Relaxed structures from a DFT study of one W atom on free-standing monolayer 1H-MoSe2 with two neighbouring empty Se columns

They can include metastable forms and reference structures, such as a clean host or a free molecule. Learned potentials proposed many of the starting structures, and made any amorphous part.

A slab (Mo27Se50W), relaxed in r2SCAN+rVV10:
78
Lattice="14.8664 8.5831 0 -14.8664 8.5831 0 0 0 17" pbc="T T F"
Se 0.871 0.514 6.68
Se 4.146 4.34 6.689
Se -2.391 4.379 6.689
Se -4.106 7.205 6.749
Se -9.091 10.023 6.71
Se -5.747 10.056 6.749
Se 2.496 12.938 6.736
Se 0.795 4.066 6.805
Se -5.758 4.318 6.776
Se 7.492 4.333 6.766
Se -0.766 7.139 6.782
Se 2.511 7.119 6.786
Se -7.464 7.19 6.764
Se 5.859 7.194 6.778
Se 9.222 7.224 6.81
Se -10.919 7.251 6.777
Se -2.407 10.045 6.758
Se 0.877 10.02 6.773
Se 4.174 10.032 6.769
Se 7.512 10.067 6.79
Se 10.874 10.073 6.806
Se -4.024 12.918 6.778
Se 5.776 12.915 6.774
Se -0.682 12.953 6.77
Se -2.305 15.786 6.751
Mo 4.302 2.553 8.412
Mo -0.784 5.219 8.443
Mo 2.533 5.171 8.422
Mo -7.433 5.284 8.419
Mo -4.106 5.303 8.405
Mo 5.814 5.267 8.415
Mo -12.842 7.642 8.414
Mo -2.435 8.134 8.414
Mo 0.871 8.11 8.426
Mo 4.179 8.119 8.424
Mo -9.133 8.167 8.407
Mo -5.776 8.151 8.403
Mo 7.523 8.153 8.439
Mo -7.416 10.987 8.405
Mo -4.071 10.99 8.411
Mo -0.755 10.996 8.432
Mo 2.519 10.988 8.424
Mo 5.819 11 8.433
Mo -5.699 13.868 8.426
Mo -2.326 13.863 8.424
Mo 0.954 13.938 8.432
Mo 4.103 13.878 8.425
Mo -0.544 16.436 8.379
Mo 0.195 2.256 8.51
Mo -2.448 2.591 8.46
Mo 10.887 8.165 8.497
Mo 9.163 11.016 8.453
W -1.406 0.906 9.971
Se -10.901 7.255 10.045
Se 0.855 4.099 10.069
Se 4.154 4.331 10.138
Se -5.76 4.36 10.073
Se -2.463 4.392 10.134
Se 2.516 7.117 10.061
Se -7.461 7.205 10.051
Se -4.118 7.21 10.062
Se -0.779 7.159 10.076
Se 5.845 7.179 10.073
Se 9.172 7.182 10.091
Se -9.086 10.022 10.103
Se -5.753 10.05 10.059
Se -2.421 10.041 10.076
Se 0.881 10.018 10.081
Se 4.167 10.028 10.083
Se 7.488 10.063 10.095
Se -7.383 12.898 10.062
Se -4.032 12.895 10.06
Se -0.691 12.935 10.106
Se 2.492 12.925 10.105
Se 5.778 12.927 10.077
Se 10.872 10.036 10.227
Se -2.37 15.698 10.207
Se -13.769 9.132 10.32

A slab (Mo27Se50W, net moment 2 μB), relaxed in r2SCAN+rVV10:
78
Lattice="14.8664 8.5831 0 -14.8664 8.5831 0 0 0 17" pbc="T T F"
Se 4.162 4.34 6.717
Se 5.831 7.177 6.747
Se 4.147 10.014 6.746
Se 7.446 10.034 6.738
Se 10.723 9.989 6.664
Se 2.529 12.891 6.716
Se -2.431 4.276 6.774
Se -5.759 4.351 6.772
Se -0.792 7.051 6.822
Se 2.492 7.127 6.773
Se -10.903 7.179 6.789
Se -7.48 7.22 6.793
Se -4.115 7.17 6.796
Se 9.174 7.186 6.774
Se 12.594 7.412 6.783
Se -13.839 9.05 6.783
Se -9.197 10.045 6.781
Se -2.425 10.036 6.784
Se 0.832 10.011 6.777
Se -5.758 10.061 6.778
Se -7.37 12.895 6.765
Se 5.802 12.902 6.753
Se -3.998 12.965 6.793
Se -0.683 13.048 6.784
Se 0.918 4.016 6.886
Mo -2.632 2.4 8.407
Mo 4.043 2.561 8.432
Mo 2.552 5.22 8.436
Mo -7.436 5.285 8.42
Mo -4.101 5.255 8.448
Mo 5.845 5.281 8.411
Mo -2.442 8.102 8.446
Mo 0.846 8.084 8.435
Mo 4.166 8.111 8.411
Mo 7.48 8.135 8.406
Mo -9.185 8.153 8.435
Mo -5.782 8.151 8.437
Mo 10.827 8.189 8.429
Mo -7.443 10.994 8.418
Mo -4.072 11.018 8.427
Mo -0.774 11.033 8.425
Mo 2.503 10.952 8.414
Mo 5.798 10.98 8.405
Mo 9.078 11 8.394
Mo 4.144 13.819 8.425
Mo -5.708 13.864 8.419
Mo 1.098 13.948 8.422
Mo -2.33 14.009 8.419
Mo 1.688 2.215 8.527
Mo -0.794 5.132 8.512
Mo -12.76 7.514 8.469
Mo 13.947 8.756 8.533
W -0.672 2.23 9.817
Se -5.788 4.322 10.067
Se 4.195 4.343 10.133
Se -0.788 7.118 10.102
Se -10.861 7.158 10.095
Se -7.48 7.208 10.066
Se -4.125 7.182 10.094
Se 2.52 7.159 10.076
Se 5.837 7.18 10.07
Se 9.153 7.189 10.063
Se 12.586 7.352 10.102
Se -9.197 10.047 10.078
Se 0.843 10.027 10.071
Se 4.156 10.017 10.07
Se 7.447 10.037 10.063
Se -5.765 10.072 10.077
Se -2.425 10.058 10.08
Se 10.702 10.053 10.115
Se -7.374 12.896 10.069
Se 2.531 12.879 10.122
Se 5.804 12.882 10.077
Se -4.002 12.968 10.05
Se -0.682 13.047 10.057
Se -2.421 4.241 10.224
Se 0.993 4.182 10.181
Se -13.804 8.952 10.336

A slab (Mo27Se50W, net moment 2 μB), relaxed in r2SCAN+rVV10:
78
Lattice="14.8664 8.5831 0 -14.8664 8.5831 0 0 0 17" pbc="T T F"
Se -2.376 4.276 6.713
Se 4.154 4.357 6.743
Se -13.879 9.102 6.684
Se 0.93 4.096 6.824
Se -5.763 4.324 6.805
Se -0.775 7.106 6.813
Se -10.923 7.197 6.783
Se -7.5 7.212 6.806
Se -4.113 7.184 6.787
Se 2.516 7.169 6.793
Se 5.847 7.205 6.795
Se 9.178 7.204 6.821
Se 12.57 7.288 6.761
Se -2.423 10.042 6.788
Se 0.853 10.024 6.8
Se 4.162 10.043 6.797
Se 10.76 10.025 6.76
Se -9.227 10.064 6.803
Se -5.775 10.057 6.782
Se 7.478 10.071 6.814
Se -7.374 12.907 6.794
Se -4.007 12.94 6.806
Se 2.487 12.923 6.773
Se 5.778 12.916 6.804
Se -0.684 12.981 6.775
Mo 3.97 2.571 8.444
Mo -0.781 5.157 8.45
Mo -4.083 5.261 8.426
Mo 5.853 5.3 8.445
Mo -12.785 7.642 8.445
Mo -5.789 8.148 8.434
Mo -2.439 8.117 8.441
Mo -9.215 8.154 8.441
Mo -7.442 10.999 8.437
Mo -4.081 10.997 8.436
Mo -5.701 13.87 8.448
Mo -2.299 13.936 8.427
Mo 0.942 13.94 8.448
Mo -0.496 16.524 8.367
Mo 1.65 2.3 8.461
Mo -2.597 2.444 8.45
Mo -7.441 5.29 8.451
Mo 2.529 5.262 8.452
Mo 0.866 8.108 8.451
Mo 4.174 8.135 8.454
Mo 7.497 8.157 8.463
Mo 10.82 8.185 8.494
Mo -0.775 11.019 8.451
Mo 2.503 10.983 8.454
Mo 5.803 11.008 8.464
Mo 9.146 11.001 8.467
Mo 4.099 13.864 8.458
W -1.425 0.892 10.002
Se 0.938 4.119 10.088
Se -2.423 4.286 10.12
Se -5.752 4.36 10.095
Se 4.162 4.352 10.145
Se -0.783 7.111 10.085
Se -10.909 7.217 10.106
Se -7.493 7.227 10.073
Se -4.117 7.179 10.081
Se 2.514 7.168 10.11
Se 5.838 7.192 10.114
Se 9.146 7.177 10.113
Se -2.434 10.038 10.093
Se 0.848 10.022 10.102
Se 4.154 10.039 10.118
Se -9.222 10.067 10.08
Se -5.774 10.054 10.087
Se 7.472 10.067 10.119
Se -7.375 12.897 10.09
Se -4.006 12.929 10.066
Se 2.471 12.916 10.125
Se 5.78 12.926 10.114
Se -0.705 12.98 10.12
Se 12.462 7.199 10.233
Se -13.797 9.174 10.316
Se 10.81 10.014 10.272

A slab (Mo27Se50W, net moment 2 μB), relaxed in r2SCAN+rVV10:
78
Lattice="14.8664 8.5831 0 -14.8664 8.5831 0 0 0 17" pbc="T T F"
Se -0.761 12.869 6.646
Se -2.338 15.775 6.648
Se 0.991 0.582 6.698
Se 0.761 4.132 6.713
Se 4.103 4.142 6.736
Se -2.417 4.347 6.654
Se 7.464 4.33 6.708
Se 2.527 7.085 6.73
Se -7.43 7.162 6.729
Se -4.111 7.171 6.7
Se -0.773 7.15 6.706
Se 5.837 7.166 6.734
Se 9.187 7.228 6.745
Se -9.047 10 6.677
Se -5.752 10.029 6.682
Se -2.431 10.011 6.671
Se 0.901 10.012 6.701
Se 4.176 10.046 6.734
Se -4.087 12.896 6.675
Se -5.766 4.287 6.764
Se -10.859 7.367 6.777
Se 7.509 10.076 6.777
Se 10.93 10.064 6.825
Se 2.427 13.013 6.751
Se 5.734 12.955 6.774
Mo -0.49 16.339 8.144
Mo -2.439 8.123 8.348
Mo -4.083 10.975 8.328
Mo -0.778 10.959 8.332
Mo -2.38 13.81 8.31
Mo 2.465 5.133 8.366
Mo 5.798 5.229 8.368
Mo -7.426 5.279 8.406
Mo -4.109 5.286 8.377
Mo -0.811 5.25 8.384
Mo 9.141 5.285 8.355
Mo -5.755 8.136 8.361
Mo 0.878 8.101 8.355
Mo 4.169 8.108 8.376
Mo 7.502 8.14 8.399
Mo 10.872 8.093 8.437
Mo -9.054 8.152 8.4
Mo -10.653 10.742 8.394
Mo -7.369 11.002 8.358
Mo 2.506 11.017 8.365
Mo 5.802 11.015 8.411
Mo 9.185 10.994 8.438
Mo 0.684 13.921 8.352
Mo 4.061 13.961 8.413
Mo 0.237 2.365 8.453
Mo -2.338 2.629 8.466
Mo -12.043 8.838 8.459
W 13.571 9.283 9.792
Se 0.808 4.204 10.044
Se 4.107 4.163 10.012
Se 7.476 4.322 10.009
Se 2.513 7.09 9.998
Se 5.817 7.146 10.029
Se -7.397 7.189 10.047
Se -4.101 7.204 10.019
Se -0.779 7.188 10.016
Se 9.156 7.164 10.045
Se -5.727 10.048 10.011
Se -2.432 10.029 9.996
Se 0.877 10.022 10.004
Se 4.138 10.036 10.036
Se -4.066 12.875 9.975
Se -0.778 12.874 10.02
Se 2.395 13.016 10
Se 5.738 12.955 10.049
Se -5.75 4.33 10.056
Se -2.459 4.419 10.12
Se -10.81 7.353 10.083
Se -9.011 10.025 10.088
Se 7.485 10.051 10.062
Se -2.367 15.601 10.108
Se 10.985 9.974 10.171
Se 1.137 0.827 10.354

A slab (Mo27Se50W, net moment 2 μB), relaxed in r2SCAN+rVV10:
78
Lattice="14.8664 8.5831 0 -14.8664 8.5831 0 0 0 17" pbc="T T F"
Se -2.429 4.57 6.702
Se 0.772 4.235 6.797
Se -7.465 7.181 6.849
Se -4.15 7.247 6.836
Se 9.158 7.152 6.793
Se -0.764 7.269 6.833
Se -9.102 10.013 6.809
Se -2.463 10.026 6.832
Se 0.919 10.029 6.845
Se 4.214 10.032 6.845
Se -5.786 10.05 6.83
Se -0.784 12.783 6.775
Se -4.085 12.874 6.841
Se 2.518 12.943 6.791
Se 0.629 0.511 6.864
Se 4.081 4.162 6.86
Se -5.725 4.309 6.856
Se 7.453 4.312 6.855
Se 2.537 7.108 6.863
Se 5.843 7.153 6.857
Se -10.948 7.389 6.856
Se 11.19 9.983 6.903
Se 7.591 10.059 6.875
Se 5.756 12.953 6.877
Se -2.174 15.695 6.874
Mo 0.177 2.55 8.5
Mo -2.311 2.968 8.5
Mo 2.457 5.163 8.5
Mo 5.786 5.224 8.5
Mo -7.409 5.275 8.5
Mo -4.127 5.364 8.5
Mo -0.795 5.388 8.5
Mo 10.778 7.957 8.5
Mo -9.134 8.148 8.5
Mo 0.903 8.14 8.5
Mo 4.192 8.111 8.5
Mo 7.547 8.113 8.5
Mo -5.803 8.166 8.5
Mo -2.462 8.155 8.5
Mo -12.173 8.858 8.5
W 13.177 9.13 8.5
Mo -10.749 10.763 8.5
Mo -0.787 10.917 8.5
Mo -7.415 10.992 8.5
Mo -4.118 10.977 8.5
Mo 2.561 11.004 8.5
Mo 5.856 11 8.5
Mo 9.304 10.993 8.5
Mo 0.802 13.646 8.501
Mo -2.381 13.722 8.501
Mo -5.72 13.86 8.5
Mo 4.032 13.95 8.5
Mo -0.057 15.73 8.501
Se 0.628 0.511 10.137
Se 4.081 4.162 10.14
Se -5.725 4.309 10.144
Se 7.453 4.312 10.146
Se 2.536 7.108 10.138
Se 5.843 7.153 10.144
Se -10.948 7.389 10.144
Se 11.19 9.983 10.097
Se 7.591 10.059 10.126
Se 5.756 12.953 10.123
Se -2.174 15.695 10.127
Se 0.772 4.235 10.203
Se -7.465 7.181 10.151
Se -4.15 7.246 10.165
Se 9.158 7.153 10.208
Se -0.764 7.268 10.167
Se -9.102 10.013 10.191
Se -2.463 10.026 10.168
Se 0.919 10.029 10.155
Se 4.214 10.031 10.156
Se -5.786 10.05 10.17
Se -0.784 12.783 10.226
Se -4.085 12.874 10.16
Se 2.518 12.943 10.21
Se -2.429 4.57 10.298

A slab (Mo27Se50W, net moment 2 μB), relaxed in r2SCAN+rVV10:
78
Lattice="14.8664 8.5831 0 -14.8664 8.5831 0 0 0 17" pbc="T T F"
Se 2.727 12.813 6.699
Se 0.738 0.425 6.836
Se -2.398 4.312 6.8
Se 4.117 4.319 6.811
Se -5.732 4.394 6.845
Se -10.875 7.19 6.799
Se -4.091 7.238 6.845
Se 2.488 7.159 6.846
Se 5.809 7.171 6.83
Se 9.11 7.226 6.847
Se 4.196 9.99 6.835
Se 7.447 10.06 6.834
Se 10.692 10.126 6.778
Se -4.12 12.95 6.789
Se 5.889 12.918 6.837
Se 0.925 4.072 6.85
Se 7.447 4.329 6.855
Se -0.781 7.125 6.876
Se -7.475 7.258 6.865
Se 12.497 7.431 6.876
Se -9.241 10.073 6.858
Se -5.771 10.088 6.856
Se -2.382 10.139 6.87
Se 0.86 10.076 6.854
Se -0.65 13.258 6.895
Mo 1.56 2.271 8.5
Mo -2.624 2.456 8.5
Mo 3.942 2.516 8.5
Mo -0.765 5.143 8.5
Mo 2.49 5.239 8.5
Mo -7.381 5.327 8.5
Mo -4.066 5.324 8.5
Mo 5.803 5.29 8.5
Mo 9.13 5.307 8.5
Mo -12.633 7.523 8.5
Mo 0.857 8.144 8.5
Mo 4.169 8.101 8.5
Mo -9.207 8.165 8.5
Mo -5.768 8.181 8.5
Mo -2.429 8.177 8.5
Mo 7.443 8.15 8.5
Mo 10.711 8.278 8.5
W 13.668 9.203 8.5
Mo 2.57 10.944 8.5
Mo -7.466 11.009 8.5
Mo 5.82 11 8.5
Mo -4.085 11.078 8.5
Mo -0.715 11.14 8.5
Mo 9.065 11.057 8.5
Mo 1.38 13.675 8.5
Mo 4.233 13.838 8.5
Mo -2.609 13.927 8.5
Mo -0.396 15.354 8.5
Se 0.925 4.072 10.15
Se 7.447 4.329 10.145
Se -0.781 7.125 10.124
Se -7.475 7.258 10.135
Se 12.497 7.431 10.124
Se -9.241 10.073 10.142
Se -5.771 10.088 10.144
Se -2.382 10.139 10.13
Se 0.86 10.076 10.146
Se -0.65 13.258 10.105
Se 0.738 0.425 10.164
Se -2.398 4.312 10.2
Se 4.117 4.319 10.189
Se -5.732 4.394 10.155
Se -10.874 7.19 10.201
Se -4.09 7.238 10.155
Se 2.488 7.159 10.154
Se 5.809 7.171 10.17
Se 9.11 7.226 10.153
Se 4.195 9.99 10.165
Se 7.447 10.06 10.166
Se 10.692 10.126 10.222
Se -4.12 12.95 10.211
Se 5.889 12.918 10.163
Se 2.727 12.813 10.301

A slab (Mo27Se50W, net moment 2 μB), relaxed in r2SCAN+rVV10:
78
Lattice="14.8664 8.5831 0 -14.8664 8.5831 0 0 0 17" pbc="T T F"
Se 4.161 4.359 6.715
Se 4.17 10.045 6.746
Se 10.759 10.047 6.722
Se 2.563 12.9 6.675
Se 0.802 0.668 6.773
Se -2.389 4.211 6.778
Se 0.957 4.161 6.781
Se -5.767 4.363 6.768
Se -0.792 7.1 6.789
Se -11.005 7.232 6.794
Se -7.514 7.249 6.794
Se -4.119 7.178 6.774
Se 2.517 7.185 6.753
Se 5.847 7.199 6.75
Se 9.184 7.212 6.78
Se -2.435 10.039 6.791
Se 0.837 10.024 6.768
Se -9.241 10.08 6.787
Se -5.764 10.074 6.783
Se 7.457 10.072 6.752
Se -7.363 12.913 6.78
Se -0.768 12.946 6.776
Se -3.996 12.976 6.821
Se 5.77 12.962 6.78
Se 12.675 7.371 6.889
Mo -2.503 2.261 8.427
Mo 3.953 2.596 8.424
Mo -0.748 5.156 8.43
Mo -7.437 5.319 8.421
Mo -4.084 5.257 8.417
Mo 2.547 5.291 8.424
Mo 5.852 5.305 8.417
Mo 9.167 5.303 8.437
Mo -2.45 8.106 8.431
Mo 0.862 8.108 8.418
Mo 4.181 8.142 8.409
Mo -9.249 8.175 8.422
Mo -5.789 8.159 8.426
Mo 7.487 8.165 8.416
Mo 10.818 8.211 8.439
Mo -7.449 11.009 8.426
Mo -4.079 11.024 8.444
Mo -0.776 11 8.443
Mo 2.512 10.972 8.402
Mo 5.8 11.021 8.412
Mo 9.093 11.031 8.412
Mo 0.953 13.728 8.413
Mo 4.073 13.892 8.435
Mo 1.586 2.4 8.464
Mo -12.861 7.705 8.542
W 13.877 8.921 8.517
Mo -2.332 13.921 8.511
Mo 0.185 15.446 9.893
Se -2.385 4.209 10.077
Se 0.955 4.208 10.096
Se 7.483 4.331 10.073
Se -5.762 4.359 10.068
Se 4.166 4.367 10.125
Se -0.784 7.105 10.061
Se -7.511 7.244 10.052
Se -4.122 7.167 10.075
Se 2.528 7.195 10.077
Se 5.839 7.203 10.074
Se 9.146 7.22 10.076
Se -10.951 7.257 10.102
Se -2.439 10.022 10.089
Se 0.868 10.01 10.069
Se 4.169 10.042 10.069
Se -9.24 10.085 10.057
Se -5.78 10.064 10.08
Se 7.455 10.076 10.074
Se 10.749 10.078 10.128
Se -4.056 12.944 10.105
Se 2.518 12.862 10.127
Se 5.78 12.945 10.067
Se 12.516 7.374 10.169
Se -0.755 12.939 10.208
Se 0.84 0.769 10.325

A slab (Mo27Se50W, net moment 2 μB), relaxed in r2SCAN+rVV10:
78
Lattice="14.8664 8.5831 0 -14.8664 8.5831 0 0 0 17" pbc="T T F"
Se 4.128 4.329 6.711
Se -14.057 8.87 6.709
Se 0.838 4.244 6.753
Se 2.53 12.887 6.839
Se -2.439 4.215 6.858
Se -5.77 4.342 6.878
Se -0.825 7.091 6.911
Se -10.935 7.207 6.886
Se -7.479 7.21 6.895
Se -4.115 7.181 6.884
Se 2.484 7.158 6.868
Se 5.832 7.174 6.864
Se 9.154 7.204 6.875
Se 12.547 7.34 6.879
Se -9.095 10.045 6.852
Se 0.834 10.024 6.892
Se 4.154 10.016 6.87
Se -5.742 10.066 6.897
Se -2.426 10.062 6.896
Se 7.468 10.053 6.868
Se 10.803 10.073 6.861
Se -7.364 12.895 6.89
Se 5.794 12.905 6.871
Se -4.014 12.965 6.913
Se -0.691 13.041 6.911
Mo 2.378 2.281 6.97
Mo -2.411 2.317 8.534
Mo 4.257 2.538 8.512
Mo -0.805 5.108 8.547
Mo 2.513 5.197 8.478
Mo -7.436 5.283 8.529
Mo -4.099 5.256 8.528
Mo 5.804 5.258 8.514
Mo 9.15 5.305 8.536
Mo -12.838 7.504 8.532
Mo -5.776 8.144 8.538
Mo -2.46 8.122 8.544
Mo 0.837 8.086 8.532
Mo 4.159 8.098 8.519
Mo 7.479 8.143 8.523
Mo -9.179 8.181 8.525
Mo 10.806 8.191 8.532
Mo 13.852 8.74 8.547
Mo 2.507 10.947 8.538
Mo -7.419 10.993 8.55
Mo -4.07 11.026 8.548
Mo -0.774 11.031 8.547
Mo 5.804 10.986 8.529
Mo 9.11 11.016 8.531
Mo 4.137 13.844 8.532
Mo 1.092 13.944 8.546
Mo -2.352 13.989 8.549
W 0.497 2.259 8.602
Se 0.864 4.125 10.22
Se -2.445 4.204 10.204
Se -5.77 4.341 10.182
Se 4.142 4.338 10.211
Se 7.472 4.331 10.177
Se -0.815 7.083 10.173
Se 2.49 7.11 10.155
Se -10.934 7.221 10.171
Se -7.489 7.209 10.162
Se -4.119 7.17 10.192
Se 5.827 7.162 10.171
Se 9.144 7.211 10.185
Se 12.539 7.359 10.214
Se 0.843 10.013 10.189
Se 4.161 10.001 10.188
Se 7.466 10.047 10.187
Se -5.746 10.057 10.194
Se -2.425 10.057 10.2
Se 10.803 10.063 10.212
Se 2.543 12.888 10.243
Se 5.796 12.904 10.19
Se -4.026 12.972 10.181
Se -0.69 13.042 10.184
Se -14.048 9.014 10.291
Se -9.136 10.01 10.253

A slab (Mo27Se50W), relaxed in r2SCAN+rVV10:
78
Lattice="14.8664 8.5831 0 -14.8664 8.5831 0 0 0 17" pbc="T T F"
Se -14.119 8.525 6.563
Se -5.735 4.341 6.849
Se 4.124 4.295 6.833
Se 0.813 4.39 6.751
Se 4.194 10.018 6.844
Se 7.506 10.043 6.847
Se 10.833 10.052 6.81
Se 2.577 12.866 6.788
Se 5.84 12.891 6.842
Se -2.402 4.22 6.868
Se -10.866 7.169 6.868
Se -7.453 7.206 6.864
Se -4.11 7.197 6.854
Se -0.826 7.2 6.851
Se 2.512 7.177 6.865
Se 5.835 7.162 6.854
Se 9.158 7.197 6.85
Se 12.561 7.369 6.866
Se -9.202 10.029 6.872
Se -5.768 10.076 6.865
Se -2.43 10.101 6.856
Se 0.856 10.053 6.856
Se -7.39 12.895 6.864
Se -4.016 12.983 6.87
Se -0.672 13.056 6.861
Mo 1.569 2.135 7.36
Mo -2.381 2.215 8.495
Mo 4.03 2.484 8.542
Mo -7.402 5.282 8.506
Mo -4.087 5.273 8.504
Mo -0.809 5.284 8.505
Mo 2.5 5.254 8.515
Mo 5.818 5.257 8.513
Mo 9.151 5.299 8.508
Mo -12.807 7.449 8.497
Mo -9.143 8.128 8.513
Mo 0.843 8.135 8.507
Mo 4.183 8.124 8.509
Mo 7.496 8.136 8.506
Mo -5.772 8.158 8.51
Mo -2.458 8.171 8.509
Mo 10.816 8.185 8.504
Mo 13.908 8.788 8.498
Mo -7.455 10.992 8.514
Mo -4.08 11.049 8.509
Mo 2.542 10.954 8.505
Mo 5.845 10.983 8.505
Mo 9.151 11.016 8.502
Mo -0.763 11.061 8.506
Mo 4.174 13.808 8.504
Mo 1.137 13.901 8.502
Mo -2.334 13.992 8.504
W 1.564 2.151 9.579
Se -2.402 4.214 10.133
Se -10.872 7.165 10.141
Se 12.571 7.373 10.137
Se -4.012 12.986 10.144
Se -0.671 13.059 10.147
Se -5.733 4.338 10.159
Se 4.135 4.322 10.209
Se -7.449 7.2 10.155
Se -4.108 7.192 10.161
Se -0.823 7.198 10.163
Se 2.509 7.185 10.155
Se 5.839 7.169 10.165
Se 9.161 7.201 10.162
Se -9.189 10.022 10.171
Se 4.194 10.022 10.169
Se 7.508 10.045 10.162
Se -5.763 10.074 10.158
Se -2.427 10.102 10.159
Se 0.856 10.055 10.156
Se 10.839 10.055 10.189
Se -7.385 12.899 10.16
Se 2.575 12.869 10.219
Se 5.839 12.891 10.168
Se 0.817 4.374 10.27
Se -14.088 8.56 10.436

A slab (Mo27Se50W, net moment 2 μB), relaxed in r2SCAN+rVV10:
78
Lattice="14.8664 8.5831 0 -14.8664 8.5831 0 0 0 17" pbc="T T F"
Se -14.045 8.972 6.684
Se -9.106 10.008 6.715
Se 2.563 12.896 6.743
Se 0.895 4.141 6.763
Se -2.417 4.19 6.775
Se -5.745 4.337 6.801
Se 4.168 4.339 6.763
Se 7.493 4.334 6.809
Se -0.79 7.088 6.806
Se 2.518 7.118 6.823
Se -10.916 7.236 6.824
Se -7.459 7.207 6.815
Se -4.092 7.166 6.788
Se 5.85 7.158 6.817
Se 9.163 7.208 6.806
Se 12.561 7.365 6.785
Se 0.866 10.019 6.793
Se 4.183 10.004 6.795
Se 7.483 10.044 6.799
Se -5.721 10.058 6.788
Se -2.403 10.061 6.782
Se 10.813 10.055 6.773
Se 5.817 12.907 6.793
Se -4.004 12.977 6.808
Se -0.67 13.047 6.804
Mo -2.401 2.301 8.448
Mo 0.555 2.255 8.368
Mo -0.782 5.11 8.427
Mo -5.75 8.142 8.441
Mo -2.435 8.123 8.436
Mo 0.863 8.089 8.449
Mo 13.877 8.756 8.448
Mo -7.4 10.992 8.429
Mo -4.048 11.027 8.436
Mo -0.752 11.033 8.437
Mo 2.53 10.952 8.445
Mo 1.108 13.948 8.443
Mo -2.331 13.99 8.443
Mo 4.283 2.532 8.451
Mo 2.546 5.205 8.498
Mo 5.82 5.249 8.47
Mo -7.411 5.284 8.451
Mo -4.07 5.25 8.451
Mo 9.169 5.303 8.454
Mo -12.831 7.511 8.462
Mo 4.183 8.1 8.464
Mo 7.498 8.14 8.466
Mo -9.143 8.186 8.451
Mo 10.823 8.189 8.46
Mo 5.824 10.988 8.455
Mo 9.127 11.012 8.455
Mo 4.16 13.851 8.452
W 2.352 2.295 10.001
Se -2.407 4.208 10.12
Se -5.744 4.343 10.102
Se -0.799 7.092 10.066
Se -10.901 7.217 10.09
Se -7.45 7.21 10.086
Se -4.088 7.177 10.094
Se 2.509 7.161 10.114
Se 5.848 7.167 10.122
Se 9.171 7.202 10.117
Se 12.57 7.342 10.107
Se -9.075 10.043 10.122
Se 0.857 10.026 10.09
Se 4.175 10.02 10.114
Se -5.722 10.063 10.083
Se -2.404 10.061 10.087
Se 7.484 10.054 10.119
Se 10.815 10.073 10.127
Se -7.347 12.888 10.097
Se 2.555 12.891 10.144
Se 5.818 12.91 10.111
Se -3.994 12.962 10.075
Se -0.669 13.04 10.08
Se 0.869 4.28 10.235
Se 4.134 4.299 10.277
Se -14.023 8.869 10.316

A slab (Mo27Se50W), relaxed in r2SCAN+rVV10:
78
Lattice="14.8664 8.5831 0 -14.8664 8.5831 0 0 0 17" pbc="T T F"
Se 0.831 4.233 6.645
Se -2.477 4.312 6.648
Se -5.781 4.302 6.701
Se 2.533 7.101 6.746
Se -7.42 7.183 6.707
Se -4.115 7.189 6.672
Se -0.789 7.18 6.675
Se -10.799 7.36 6.713
Se -13.988 8.934 6.696
Se -9.027 10.009 6.655
Se 0.884 10.042 6.71
Se 4.155 10.032 6.735
Se 7.479 10.031 6.735
Se -5.735 10.064 6.702
Se -2.439 10.055 6.684
Se -4.082 12.942 6.732
Se -0.817 12.922 6.679
Se 5.74 12.939 6.73
Se 2.402 13.045 6.737
Se 4.117 4.172 6.83
Se 7.463 4.356 6.767
Se 5.839 7.129 6.779
Se 9.221 7.228 6.777
Se 10.923 10.063 6.754
Se -2.189 15.808 6.779
Mo 0.403 2.342 8.13
Mo -0.852 5.245 8.31
Mo -4.122 5.284 8.333
Mo -5.745 8.139 8.348
Mo -2.454 8.137 8.329
Mo -2.286 2.532 8.353
Mo 2.436 5.211 8.438
Mo 5.795 5.219 8.44
Mo -7.423 5.276 8.356
Mo 9.152 5.297 8.41
Mo 0.873 8.112 8.357
Mo 4.165 8.103 8.401
Mo 7.506 8.139 8.413
Mo -9.045 8.165 8.385
Mo 10.93 8.175 8.416
Mo -7.368 11.003 8.379
Mo -4.075 11.004 8.364
Mo -0.788 10.968 8.36
Mo 2.497 11.034 8.37
Mo 5.804 11.005 8.377
Mo 9.154 10.993 8.366
Mo -2.412 13.854 8.404
Mo 0.63 13.941 8.396
Mo 4.08 13.968 8.366
Mo -12.066 8.697 8.452
Mo -10.552 10.794 8.47
Mo -0.322 16.097 8.46
W 2.114 2.277 9.785
Se -5.76 4.318 10.004
Se -2.464 4.324 10.018
Se -7.384 7.168 10.017
Se -4.099 7.18 9.997
Se -0.818 7.172 9.976
Se 2.492 7.16 10.047
Se -10.76 7.284 10.045
Se -5.71 10.037 10.021
Se -2.435 10.023 10.013
Se 0.871 10.035 10.01
Se 4.147 10.059 10.03
Se 7.49 10.069 10.038
Se 10.941 10.092 10
Se -4.075 12.899 10.05
Se 5.751 12.948 9.999
Se 2.42 13.032 10.013
Se 0.692 4.339 10.106
Se 5.829 7.163 10.064
Se 9.219 7.225 10.051
Se -8.942 10.005 10.124
Se -7.375 12.903 10.058
Se -0.812 12.879 10.091
Se -2.223 15.774 10.086
Se 4.008 4.168 10.172
Se -13.842 8.682 10.355
